Relaxed structures from a DFT study of Y in place of Hf at the 180° domain wall on (010) in polar orthorhombic (Pca21) Hf0.5Zr0.5O2

They can include metastable forms and reference structures, such as a clean host or a free molecule. Learned potentials proposed many of the starting structures, and made any amorphous part.

The defect with the wall at one place (Hf35O144YZr36, charge -1), relaxed in r2SCAN+rVV10:
216
Lattice="5.0325 5.3034 0 -5.0325 5.3034 0 -0.0003 -0.0012 45.9899" pbc="T T T"
O -1.288 4.175 0.037
O 3.745 4.175 0.038
O -3.837 6.365 0.026
O 1.195 6.365 0.026
Hf 0.004 2.581 1.228
Hf 0.004 7.885 1.228
Zr -2.467 5.41 1.257
Zr 2.565 5.41 1.257
O 1.715 1.979 2.273
O -0.795 6.127 2.314
O 4.237 6.127 2.314
O 1.716 7.282 2.273
O -0.854 3.505 2.826
O -0.854 8.808 2.826
O -3.373 4.593 2.873
O 1.659 4.594 2.873
Zr -2.559 2.825 3.924
Zr 2.473 2.825 3.924
Hf -0.046 5.19 3.942
Hf -0.046 10.493 3.943
O -1.274 1.496 4.959
O -3.805 6.521 4.957
O 1.227 6.521 4.957
O -1.274 6.8 4.959
O 1.217 3.877 5.29
O -1.283 4.139 5.291
O 3.749 4.139 5.29
O 1.217 9.181 5.29
Hf -0.027 2.521 6.325
Zr -2.542 5.491 6.333
Zr 2.49 5.491 6.333
Hf -0.027 7.825 6.325
O 1.77 1.995 7.315
O -0.736 6.067 7.341
O 4.297 6.067 7.341
O 1.77 7.298 7.315
O -0.749 3.421 7.996
O -3.275 4.64 8.023
O 1.758 4.64 8.023
O -0.749 8.725 7.996
Zr -2.552 2.84 9.033
Zr 2.48 2.839 9.033
Hf -0.038 5.167 9.039
Hf -0.038 10.471 9.039
O -1.277 1.468 10.027
O -3.807 6.54 10.026
O 1.225 6.54 10.026
O -1.277 6.772 10.027
O 1.211 3.891 10.392
O -1.29 4.117 10.391
O 3.743 4.117 10.391
O 1.211 9.195 10.392
Hf -0.034 2.51 11.413
Zr -2.549 5.493 11.421
Zr 2.483 5.493 11.421
Hf -0.034 7.814 11.413
O 1.776 1.996 12.388
O -0.731 6.057 12.416
O 4.303 6.056 12.414
O 1.776 7.3 12.388
O -0.742 3.412 13.083
O -3.269 4.641 13.111
O 1.764 4.64 13.11
O -0.741 8.715 13.084
Zr -2.555 2.838 14.125
Zr 2.478 2.836 14.124
Hf -0.04 5.162 14.129
Hf -0.04 10.467 14.129
O -1.277 1.465 15.102
O -3.806 6.537 15.106
O 1.226 6.536 15.104
O -1.276 6.766 15.109
O 1.204 3.887 15.472
O -1.298 4.114 15.471
O 3.735 4.112 15.468
O 1.204 9.193 15.476
Hf -0.04 2.506 16.502
Zr -2.553 5.488 16.515
Zr 2.48 5.486 16.51
Hf -0.038 7.81 16.502
O 1.762 1.99 17.478
O 4.301 6.049 17.484
O -0.739 6.059 17.507
O 1.769 7.294 17.469
O -0.758 3.418 18.155
O -3.272 4.644 18.198
O 1.749 4.634 18.187
O -0.75 8.719 18.157
Zr -2.563 2.826 19.21
Zr 2.483 2.827 19.214
Hf -0.042 5.152 19.219
Hf -0.045 10.476 19.219
O -1.278 1.47 20.144
O -3.814 6.525 20.24
O 1.219 6.519 20.204
O -1.282 6.765 20.207
O 1.203 3.849 20.547
O 3.724 4.129 20.527
O -1.294 4.101 20.565
O 1.195 9.166 20.553
Hf -0.062 2.498 21.599
Zr -2.553 5.454 21.62
Zr 2.449 5.465 21.61
Hf -0.056 7.815 21.602
O -0.825 6.082 22.649
O 4.089 6.181 22.58
O 1.594 1.831 22.749
O 1.616 7.204 22.678
O -3.164 4.498 23.225
O 1.714 4.59 23.249
O -0.87 8.719 23.163
O -0.719 3.402 23.281
Zr -2.449 2.736 24.293
Zr 2.562 2.773 24.317
Hf 0.018 5.228 24.313
Y -4.958 5.307 24.291
O 1.214 3.784 25.529
O 1.232 6.437 25.546
O -1.228 6.805 25.466
O -1.302 1.543 25.632
O -1.261 4.229 25.581
O 3.732 4.173 25.596
O 1.282 9.016 25.578
O -3.75 6.563 25.752
Hf -0.085 8.033 26.738
Hf -0.047 2.74 26.781
Zr -2.627 5.183 26.806
Zr 2.426 5.214 26.769
O -1.784 8.614 27.848
O -1.768 3.338 27.867
O 0.74 4.504 27.874
O 0.712 9.808 27.875
O 0.751 7.129 28.389
O 0.715 1.849 28.474
O -1.764 6.009 28.457
O 3.259 5.993 28.471
Hf -0.042 0.125 29.49
Hf -0.037 5.424 29.474
Zr -2.562 7.789 29.471
Zr 2.475 7.778 29.46
O 1.211 3.822 30.543
O -1.287 4.085 30.54
O 3.74 4.083 30.544
O 1.21 9.119 30.534
O -1.322 1.427 30.882
O -3.851 6.469 30.895
O 1.177 6.47 30.867
O -1.319 6.733 30.873
Hf -0.052 2.78 31.867
Zr -2.568 5.117 31.87
Zr 2.458 5.122 31.872
Hf -0.053 8.085 31.865
O -1.844 3.312 32.898
O 0.661 4.531 32.926
O -1.845 8.617 32.898
O 0.663 9.832 32.926
O 0.645 1.889 33.585
O -1.857 5.958 33.607
O 3.174 5.956 33.61
O 0.651 7.188 33.577
Hf -0.056 0.132 34.58
Hf -0.057 5.437 34.581
Zr -2.575 7.762 34.572
Zr 2.459 7.761 34.572
O 1.202 3.83 35.616
O -1.299 4.06 35.614
O 3.733 4.06 35.614
O 1.202 9.132 35.615
O -1.321 1.412 35.977
O -3.852 6.477 35.976
O 1.18 6.478 35.975
O -1.321 6.716 35.975
Hf -0.054 2.78 36.958
Zr -2.573 5.111 36.962
Zr 2.46 5.111 36.962
Hf -0.055 8.084 36.958
O -1.846 3.311 37.983
O 0.66 4.525 38.011
O -1.847 8.615 37.983
O 0.66 9.828 38.011
O 0.641 1.882 38.663
O -1.864 5.954 38.689
O 3.168 5.954 38.689
O 0.641 7.185 38.663
Hf -0.069 0.124 39.671
Hf -0.069 5.427 39.671
Zr -2.587 7.762 39.663
Zr 2.446 7.762 39.663
O 1.191 3.809 40.718
O -1.309 4.073 40.718
O 3.723 4.073 40.718
O 1.191 9.112 40.718
O -1.328 1.43 41.048
O -3.859 6.449 41.046
O 1.174 6.449 41.046
O -1.328 6.734 41.048
Hf -0.05 2.758 42.055
Zr -2.569 5.124 42.074
Zr 2.463 5.124 42.074
Hf -0.05 8.061 42.055
O -1.745 3.36 43.138
O -1.745 8.664 43.139
O 0.769 4.434 43.188
O 0.769 9.738 43.188
O 0.698 1.817 43.687
O -1.814 5.971 43.73
O 3.219 5.971 43.731
O 0.698 7.12 43.687
Zr 2.363 2.54 44.738
Zr 2.363 7.844 44.738
Hf -0.107 5.367 44.769
Hf 4.926 5.367 44.769
O -1.305 1.586 45.978
O 1.202 3.776 45.978
O -1.305 6.889 45.978
O 1.202 9.079 45.977

The defect with the wall at one place (Hf35O144YZr36, charge -1), relaxed in r2SCAN+rVV10:
216
Lattice="5.0325 5.3034 0 -5.0325 5.3034 0 -0.0003 -0.0012 45.9899" pbc="T T T"
O -1.283 4.177 0.044
O 3.749 4.177 0.044
O -3.837 6.365 0.028
O 1.195 6.366 0.028
Hf 0.002 2.587 1.225
Hf 0.002 7.891 1.225
Zr -2.464 5.415 1.256
Zr 2.568 5.415 1.256
O 1.715 1.989 2.272
O -0.797 6.138 2.315
O 4.235 6.138 2.315
O 1.715 7.292 2.272
O -0.855 3.515 2.825
O -0.855 8.818 2.825
O -3.376 4.604 2.873
O 1.657 4.604 2.873
Zr -2.562 2.835 3.921
Zr 2.471 2.835 3.921
Hf -0.048 5.199 3.942
Hf -0.048 10.503 3.942
O -1.278 1.507 4.959
O -3.809 6.532 4.957
O 1.224 6.532 4.957
O -1.278 6.811 4.959
O 1.215 3.888 5.29
O -1.285 4.15 5.29
O 3.747 4.149 5.29
O 1.215 9.191 5.29
Hf -0.031 2.533 6.324
Zr -2.546 5.502 6.331
Zr 2.487 5.502 6.331
Hf -0.031 7.837 6.324
O 1.765 2.007 7.314
O -0.741 6.08 7.341
O 4.292 6.079 7.341
O 1.765 7.31 7.315
O -0.753 3.434 7.996
O -3.28 4.653 8.023
O 1.753 4.653 8.023
O -0.753 8.737 7.996
Zr -2.559 2.853 9.032
Zr 2.474 2.853 9.032
Hf -0.044 5.18 9.038
Hf -0.044 10.484 9.038
O -1.284 1.482 10.027
O -3.815 6.554 10.025
O 1.218 6.554 10.026
O -1.284 6.785 10.027
O 1.205 3.905 10.392
O -1.296 4.131 10.391
O 3.736 4.131 10.391
O 1.205 9.209 10.392
Hf -0.041 2.525 11.412
Zr -2.557 5.507 11.419
Zr 2.476 5.507 11.42
Hf -0.041 7.829 11.412
O 1.769 2.012 12.387
O -0.738 6.072 12.415
O 4.296 6.071 12.413
O 1.769 7.315 12.387
O -0.75 3.427 13.084
O -3.277 4.657 13.112
O 1.756 4.656 13.111
O -0.749 8.729 13.085
Zr -2.566 2.855 14.124
Zr 2.467 2.852 14.124
Hf -0.05 5.177 14.128
Hf -0.05 10.482 14.129
O -1.289 1.478 15.1
O -3.818 6.556 15.102
O 1.213 6.555 15.103
O -1.288 6.78 15.107
O 1.193 3.907 15.474
O -1.309 4.128 15.473
O 3.724 4.125 15.471
O 1.193 9.212 15.478
Hf -0.05 2.521 16.5
Zr -2.565 5.508 16.512
Zr 2.47 5.506 16.508
Hf -0.049 7.825 16.5
O 1.765 2.015 17.464
O -0.742 6.069 17.499
O 4.302 6.058 17.475
O 1.767 7.317 17.46
O -0.762 3.43 18.161
O -3.282 4.665 18.203
O 1.745 4.657 18.194
O -0.753 8.727 18.167
Zr -2.588 2.855 19.211
Zr 2.459 2.852 19.215
Hf -0.061 5.166 19.219
Hf -0.069 10.485 19.22
O -1.31 1.47 20.119
O 1.197 1.265 20.194
O 1.196 6.562 20.181
O -1.306 6.765 20.193
O 3.707 4.114 20.544
O 1.187 3.903 20.561
O -1.315 4.099 20.569
O 1.179 9.219 20.575
Hf -0.068 2.503 21.577
Zr -2.563 5.501 21.596
Zr 2.447 5.511 21.591
Hf -0.062 7.814 21.593
O 4.216 6.091 22.462
O 1.711 1.949 22.615
O -0.718 6.019 22.56
O 1.733 7.299 22.585
O -0.814 8.643 23.24
O -0.681 3.366 23.321
O -3.123 4.602 23.289
O 1.779 4.651 23.317
Zr -2.539 2.849 24.311
Zr 2.469 2.848 24.326
Hf -0.039 5.176 24.302
Y -0.03 10.519 24.287
O 1.216 6.546 25.338
O -1.263 6.757 25.315
O -1.317 1.535 25.432
O -3.762 6.629 25.437
O 1.201 3.926 25.69
O -1.269 4.163 25.683
O 1.269 9.162 25.734
O 3.706 4.06 25.769
Hf -0.03 2.56 26.703
Zr -2.55 5.487 26.713
Zr 2.476 5.491 26.706
Hf -0.048 7.846 26.671
O -0.877 6.19 27.846
O 1.626 7.221 27.815
O 1.62 1.923 27.86
O 4.154 6.185 27.871
O -0.775 3.506 28.341
O -3.274 4.633 28.401
O 1.745 4.625 28.384
O -0.734 8.784 28.367
Zr -2.426 2.758 29.361
Hf 0.044 5.239 29.398
Zr -2.403 8.072 29.368
Hf 0.051 10.544 29.403
O 1.268 3.706 30.638
O 1.27 9.004 30.646
O -1.315 1.53 30.659
O -1.227 4.236 30.681
O 3.805 4.243 30.688
O -3.863 6.411 30.746
O 1.176 6.415 30.716
O -1.311 6.824 30.66
Hf -0.06 2.709 31.851
Zr -2.618 5.182 31.881
Zr 2.408 5.191 31.879
Hf -0.063 8.015 31.857
O -1.769 3.313 32.933
O -1.773 8.616 32.931
O 0.742 4.465 32.972
O 0.743 9.765 32.979
O 0.757 1.802 33.502
O -1.75 5.99 33.539
O 3.283 5.989 33.538
O 0.763 7.099 33.492
Hf -0.031 0.1 34.571
Hf -0.032 5.401 34.57
Zr -2.553 7.769 34.551
Zr 2.481 7.769 34.55
O 1.213 3.793 35.626
O -1.289 4.069 35.623
O 3.744 4.07 35.623
O 1.213 9.095 35.627
O -1.312 1.416 35.953
O -3.843 6.447 35.957
O 1.189 6.447 35.953
O -1.311 6.719 35.952
Hf -0.047 2.76 36.957
Zr -2.565 5.104 36.962
Zr 2.467 5.105 36.962
Hf -0.048 8.064 36.957
O -1.826 3.304 37.989
O 0.679 4.507 38.016
O -1.827 8.607 37.989
O 0.68 9.81 38.017
O 0.664 1.862 38.654
O -1.842 5.949 38.68
O 3.19 5.949 38.68
O 0.664 7.165 38.653
Hf -0.058 0.11 39.667
Hf -0.058 5.413 39.667
Zr -2.577 7.753 39.66
Zr 2.456 7.753 39.66
O 1.2 3.796 40.719
O -1.3 4.066 40.719
O 3.732 4.066 40.719
O 1.2 9.099 40.719
O -1.321 1.422 41.045
O -3.851 6.437 41.043
O 1.181 6.436 41.043
O -1.32 6.726 41.045
Hf -0.044 2.748 42.052
Zr -2.562 5.115 42.073
Zr 2.47 5.115 42.073
Hf -0.044 8.052 42.052
O -1.735 3.353 43.139
O -1.735 8.657 43.139
O 0.778 4.424 43.19
O 0.778 9.727 43.191
O 0.705 1.806 43.684
O -1.808 5.964 43.73
O 3.225 5.964 43.73
O 0.705 7.109 43.684
Zr 2.363 2.537 44.734
Zr 2.363 7.84 44.734
Hf -0.1 5.362 44.768
Hf 4.932 5.362 44.768
O -1.303 1.587 45.974
O 1.204 3.776 45.972
O -1.303 6.891 45.974
O 1.204 9.079 45.972

The defect with the wall at one place (Hf35O144YZr36, charge -1), relaxed in r2SCAN+rVV10:
216
Lattice="5.0325 5.3034 0 -5.0325 5.3034 0 -0.0003 -0.0012 45.9899" pbc="T T T"
O -1.267 4.175 0.029
O 3.766 4.175 0.029
O -3.807 6.363 0.022
O 1.225 6.363 0.022
Hf 0.033 2.583 1.224
Hf 0.033 7.886 1.224
Zr -2.435 5.413 1.254
Zr 2.597 5.413 1.254
O -0.767 0.83 2.31
O 1.745 1.984 2.268
O -0.767 6.134 2.31
O 1.745 7.288 2.268
O -0.823 3.514 2.817
O -0.823 8.818 2.817
O -3.343 4.597 2.866
O 1.689 4.597 2.866
Zr -2.523 2.831 3.92
Zr 2.509 2.831 3.92
Hf -0.01 5.198 3.94
Hf -0.01 10.501 3.94
O -1.234 1.506 4.955
O -3.765 6.527 4.953
O 1.268 6.527 4.953
O -1.234 6.81 4.955
O 1.254 3.884 5.284
O -1.246 4.147 5.284
O 3.787 4.147 5.284
O 1.254 9.188 5.284
Hf 0.014 2.53 6.324
Zr -2.501 5.499 6.331
Zr 2.532 5.499 6.331
Hf 0.014 7.833 6.324
O -0.695 0.773 7.339
O 1.811 2.004 7.312
O -0.695 6.077 7.339
O 1.811 7.307 7.312
O -0.706 3.433 7.991
O -3.232 4.648 8.018
O 1.8 4.648 8.018
O -0.706 8.737 7.991
Zr -2.505 2.848 9.033
Zr 2.528 2.848 9.033
Hf 0.01 5.179 9.038
Hf 0.01 10.483 9.038
O -1.225 1.483 10.027
O -3.756 6.548 10.026
O 1.276 6.548 10.027
O -1.225 6.786 10.027
O 1.26 3.9 10.388
O -1.241 4.131 10.387
O 3.791 4.131 10.386
O 1.26 9.203 10.388
Hf 0.018 2.524 11.416
Zr -2.498 5.504 11.423
Zr 2.535 5.503 11.423
Hf 0.018 7.828 11.416
O -0.685 0.771 12.42
O 1.821 2.005 12.394
O -0.687 6.076 12.424
O 1.82 7.307 12.395
O -0.692 3.432 13.077
O -3.219 4.65 13.104
O 1.813 4.648 13.105
O -0.692 8.735 13.077
Zr -2.491 2.844 14.126
Zr 2.543 2.844 14.126
Hf 0.025 5.183 14.13
Hf 0.024 10.487 14.131
O -1.21 1.495 15.12
O -3.74 6.539 15.124
O 1.292 6.534 15.127
O -1.207 6.799 15.129
O 1.269 3.884 15.466
O -1.233 4.148 15.463
O 3.798 4.146 15.459
O 1.267 9.187 15.464
Hf 0.018 2.538 16.518
Zr -2.491 5.492 16.53
Zr 2.539 5.484 16.531
Hf 0.018 7.843 16.519
O -0.741 0.819 17.547
O 1.762 1.971 17.532
O 1.764 7.267 17.528
O -0.747 6.131 17.58
O -0.736 3.487 18.124
O -3.256 4.621 18.146
O -0.745 8.782 18.12
O 1.772 4.628 18.168
Zr -2.442 2.793 19.201
Zr 2.595 2.786 19.22
Hf 0.056 5.212 19.235
Hf 0.053 10.523 19.218
O -1.1 1.592 20.26
O -3.65 6.408 20.318
O -1.123 6.887 20.338
O 1.37 6.422 20.352
O 1.2 9.027 20.418
O 1.22 3.724 20.463
O -1.275 4.245 20.509
O 3.754 4.264 20.48
Hf -0.049 2.656 21.73
Zr -2.557 5.346 21.722
Zr 2.467 5.317 21.719
Hf -0.006 7.975 21.739
O -3.735 4.191 22.891
O 3.689 6.475 22.865
O 1.248 1.64 22.96
O -1.208 3.709 23.048
O 1.224 4.317 22.967
O -1.297 6.35 22.998
O -1.305 8.968 22.963
O 1.162 6.903 23.053
Zr -2.512 2.647 24.25
Y -0.025 0.041 24.276
Hf -0.019 5.324 24.288
Zr -2.506 7.933 24.309
O 1.172 3.75 25.445
O 3.68 4.125 25.548
O -1.292 4.22 25.52
O 1.242 9.008 25.507
O -1.383 1.545 25.631
O -1.318 6.806 25.596
O 1.137 6.387 25.673
O -3.831 6.514 25.771
Hf -0.085 2.742 26.757
Zr 2.395 5.146 26.778
Zr -2.635 5.157 26.784
Hf -0.091 8.044 26.757
O -1.826 3.318 27.831
O 0.684 4.483 27.85
O -1.828 8.605 27.841
O 0.667 9.801 27.845
O 0.69 7.136 28.431
O 0.663 1.852 28.47
O -1.819 5.975 28.471
O 3.21 5.97 28.467
Hf -0.067 0.116 29.477
Hf -0.064 5.417 29.474
Zr -2.591 7.763 29.469
Zr 2.453 7.762 29.457
O 1.19 3.814 30.529
O -1.309 4.063 30.526
O 3.72 4.064 30.53
O 1.191 9.113 30.519
O -1.338 1.409 30.87
O -3.87 6.458 30.883
O 1.162 6.46 30.869
O -1.336 6.712 30.869
Hf -0.069 2.768 31.859
Zr -2.585 5.103 31.863
Zr 2.445 5.106 31.864
Hf -0.068 8.073 31.855
O -1.861 3.298 32.885
O 0.645 4.518 32.914
O -1.86 8.602 32.886
O 0.647 9.82 32.913
O 0.635 1.877 33.574
O -1.87 5.943 33.599
O 3.164 5.943 33.6
O 0.638 7.179 33.569
Hf -0.063 0.122 34.574
Hf -0.064 5.427 34.574
Zr -2.581 7.749 34.565
Zr 2.451 7.748 34.566
O 1.197 3.82 35.605
O -1.305 4.048 35.603
O 3.728 4.049 35.604
O 1.197 9.122 35.605
O -1.323 1.401 35.967
O -3.854 6.467 35.966
O 1.178 6.468 35.965
O -1.323 6.705 35.966
Hf -0.055 2.77 36.95
Zr -2.573 5.101 36.956
Zr 2.459 5.101 36.956
Hf -0.056 8.074 36.951
O -1.845 3.302 37.973
O 0.661 4.516 38
O -1.845 8.606 37.973
O 0.661 9.819 38.001
O 0.648 1.874 38.653
O -1.858 5.945 38.68
O 3.175 5.945 38.68
O 0.648 7.177 38.653
Hf -0.06 0.117 39.665
Hf -0.06 5.42 39.665
Zr -2.578 7.753 39.657
Zr 2.455 7.753 39.657
O 1.201 3.802 40.708
O -1.299 4.066 40.708
O 3.733 4.066 40.708
O 1.201 9.106 40.708
O -1.314 1.423 41.039
O -3.845 6.443 41.037
O 1.187 6.443 41.037
O -1.314 6.727 41.039
Hf -0.036 2.752 42.049
Hf -0.036 8.055 42.049
Zr -2.554 5.119 42.069
Zr 2.478 5.119 42.069
O -1.732 3.353 43.127
O -1.732 8.656 43.127
O 0.781 4.433 43.176
O 0.781 9.737 43.176
O 0.718 1.815 43.681
O -1.793 5.965 43.723
O 3.239 5.965 43.723
O 0.718 7.118 43.681
Zr 2.387 2.536 44.734
Zr 2.387 7.839 44.734
Hf -0.081 5.366 44.764
Hf 4.951 5.366 44.764
O -1.273 1.586 45.969
O 1.223 3.774 45.964
O -1.273 6.889 45.969
O 1.223 9.078 45.964
